Relaxed point defects in LaSF (P4/nmm)

Each is one defect in a periodic cell, named by the atoms that it adds and removes. Nearby atoms may have rearranged, and its site needn't be the most stable one. Unless it was free, the lattice is the bulk crystal's, which may come from another functional.

One F vacancy (F15La16S16, charge +1), loosely relaxed in r2SCAN:
47
Lattice="0 8.109 -6.9717 8.109 0 -6.9717 -8.109 0 -6.9717" pbc="T T T"
S -1.056 7.096 -18.46
S 1.021 5.111 -16.393
La 3.043 7.131 -15.564
La -0.997 3.036 -15.526
La -1.038 7.103 -15.527
F 3.042 5.092 -13.974
F -1.037 1.011 -13.918
F 1.015 3.036 -13.94
F -1.015 5.069 -13.948
F -3.048 7.101 -13.946
F 1.015 7.098 -13.949
F 5.066 7.098 -13.946
La -3.046 5.092 -12.367
La 1.015 5.055 -12.365
La 5.066 5.06 -12.367
La 0.901 1.003 -12.263
S 3.039 2.94 -11.628
S -5.07 7.197 -11.631
S -1.059 3.035 -11.495
S -5.067 3.069 -11.532
S -0.971 7.099 -11.497
S 3.038 7.065 -11.534
S 0.981 1.016 -9.385
S 5.096 1.017 -9.385
S 1.014 5.023 -9.431
S 5.061 5.025 -9.422
S -3.044 5.11 -9.43
S -3.143 1.02 -9.291
La -5.062 3.146 -8.651
La 3.036 6.992 -8.655
La 3.043 3.007 -8.59
La -1.001 7.103 -8.554
La -1.03 3.036 -8.548
F 3.04 1.013 -6.971
F -3.042 3.043 -6.968
F 1.015 3.037 -6.974
F 5.065 3.038 -6.969
F 3.038 5.047 -7.004
F -1.014 5.069 -6.977
F 1.013 7.094 -6.976
F -0.993 1.017 -6.945
La 1.041 1.01 -5.355
La 5.036 1.009 -5.353
La 1.017 5.075 -5.4
La -2.926 1.017 -5.286
S -0.971 3.041 -4.516
S 1.112 1.019 -2.319

One F vacancy (F15La16S16, charge -1), loosely relaxed in r2SCAN:
47
Lattice="0 8.109 -6.9717 8.109 0 -6.9717 -8.109 0 -6.9717" pbc="T T T"
S -1.031 7.086 -18.48
S 1.006 5.094 -16.38
La -1.001 3.044 -15.556
La -5.078 7.054 -15.553
La -1.028 7.094 -15.555
La 3.045 7.088 -15.574
F 1.005 3.053 -13.947
F -1.015 5.069 -13.944
F 3.042 5.09 -13.947
F -3.034 7.087 -13.945
F 1.016 7.098 -13.943
F 5.066 7.098 -13.945
La 0.97 1.008 -12.335
La -3.041 5.079 -12.334
La 1.01 5.056 -12.332
La 5.069 5.061 -12.333
S 3.034 3.009 -11.585
S -5.065 7.13 -11.584
S -5.067 3.029 -11.513
S -1.036 3.047 -11.512
S -0.995 7.094 -11.513
S 3.036 7.11 -11.511
S 1.026 1.007 -9.407
S 5.055 1.017 -9.408
S 5.073 5.048 -9.408
S -3.03 5.087 -9.412
S 0.999 5.055 -9.411
S -3.075 1.008 -9.335
La -1.019 3.046 -8.593
La 3.037 3.049 -8.601
La -5.06 3.085 -8.585
La -1.005 7.091 -8.59
F -0.998 1.019 -6.976
F 3.04 1.014 -6.975
F 7.076 1.011 -6.975
F 1.014 3.041 -6.974
F 5.065 3.039 -6.974
F -3.026 3.058 -6.978
F 3.035 5.049 -6.974
F -1.015 5.069 -6.975
F 0.997 7.08 -6.973
La -3.004 1.028 -5.366
La 1.006 5.074 -5.358
La 1.004 1.02 -5.349
La 5.072 1.014 -5.348
S -1.003 3.052 -4.537
S 1.045 1.019 -2.363

One F vacancy (F15La16S16, atomic moments summing to 0.4 μB), relaxed in r2SCAN:
47
Lattice="0 8.109 -6.9717 8.109 0 -6.9717 -8.109 0 -6.9717" pbc="T T T"
S -1.044 7.092 -18.474
S 1.008 5.093 -16.38
La -5.081 7.049 -15.554
La 3.034 7.105 -15.568
La -1.012 3.041 -15.542
La -1.027 7.095 -15.542
F 3.037 5.091 -13.95
F 1.001 3.049 -13.942
F -1.019 5.068 -13.943
F -3.04 7.087 -13.943
F 1.012 7.098 -13.94
F 5.056 7.099 -13.941
La 0.963 1.006 -12.33
La -3.048 5.075 -12.345
La 1.006 5.059 -12.342
La 5.062 5.062 -12.343
S 3.032 3.003 -11.583
S -5.071 7.134 -11.585
S -5.073 3.043 -11.512
S -1.044 3.038 -11.505
S -0.995 7.097 -11.505
S 3.033 7.09 -11.51
S 1.004 1.012 -9.401
S 5.064 1.013 -9.402
S 1.003 5.045 -9.41
S 5.06 5.042 -9.406
S -3.043 5.091 -9.411
S -3.086 1.01 -9.328
La -1.024 3.04 -8.569
La 3.034 3.027 -8.595
La -5.069 3.087 -8.586
La -1.017 7.094 -8.568
F -0.997 1.015 -6.962
F 3.035 1.012 -6.971
F 7.066 1.011 -6.963
F 1.012 3.035 -6.97
F 5.058 3.034 -6.97
F -3.036 3.051 -6.97
F 3.032 5.044 -6.979
F -1.021 5.066 -6.97
F 0.996 7.083 -6.97
La -3.003 1.018 -5.357
La 1.005 5.071 -5.373
La 1.018 1.014 -5.345
La 5.049 1.012 -5.346
S -1 3.042 -4.53
S 1.045 1.015 -2.355
